Relaxed surfaces of YGe2 (Cmcm)

Miller indices refer to the conventional cell with roughly a = 4.1 Å, b = 16.0 Å, c = 4.0 Å. A slab's termination, or an adsorbate's site, needn't be the most stable one. Unless it was free, the lattice is the bulk crystal's, which may come from another functional.

A (061) slab (20 Ge and 10 Y atoms), relaxed in r2SCAN:
30
Lattice="3.9925 0 0 1.9963 14.3127 0 0 0 27.5944" pbc="T T F"
Ge 3.993 3.701 9.153
Ge 3.993 6.135 9.304
Y 1.997 8.233 9.406
Ge 1.996 13.616 9.413
Ge 1.997 11.197 9.618
Y 1.997 1.585 9.666
Ge 3.994 9.986 10.74
Y 1.996 5.11 11.183
Ge 3.993 0.576 11.636
Ge 3.993 3.04 11.654
Y 3.993 12.7 11.747
Ge 1.997 7.999 12.313
Ge 3.993 6.503 12.937
Y 1.996 1.922 13.638
Ge 1.997 11.599 13.603
Y 3.992 9.452 13.957
Ge 1.996 14.088 13.991
Ge 1.996 4.871 14.657
Ge 3.992 3.376 15.281
Y 3.992 12.987 15.848
Ge 1.996 8.334 15.941
Ge 1.996 10.799 15.958
Y 3.992 6.264 16.411
Ge 1.995 1.389 16.855
Y 3.992 9.79 17.928
Ge 3.992 0.177 17.976
Y 3.992 3.142 18.188
Ge 1.997 12.071 18.181
Ge 1.996 5.239 18.29
Ge 1.996 7.674 18.441

A (130) slab (20 Ge and 10 Y atoms), relaxed in r2SCAN:
30
Lattice="3.8806 0 0 0 10.2562 0 0 0 29.9726" pbc="T T F"
Ge 0.97 6.255 7.799
Ge 0.97 0.085 8.072
Y 0.97 3.135 8.241
Ge 2.91 5.154 8.865
Y 2.91 8.249 8.98
Ge 2.91 1.195 9.159
Ge 0.97 2.538 11.149
Y 0.97 5.536 11.131
Ge 0.97 8.79 11.168
Ge 2.91 7.507 12.121
Y 2.91 0.492 12.338
Ge 2.91 3.563 12.67
Ge 0.97 4.802 14.096
Y 0.97 7.877 14.343
Ge 0.97 0.893 14.527
Ge 2.91 9.833 15.446
Y 2.91 2.848 15.629
Ge 2.91 5.924 15.877
Ge 0.97 7.163 17.302
Y 0.97 10.234 17.635
Ge 0.97 3.219 17.851
Ge 2.91 1.935 18.805
Y 2.91 5.19 18.842
Ge 2.91 8.187 18.823
Ge 0.97 9.531 20.814
Y 0.97 2.476 20.993
Ge 0.97 5.571 21.108
Y 2.91 7.591 21.732
Ge 2.91 0.384 21.901
Ge 2.91 4.471 22.174
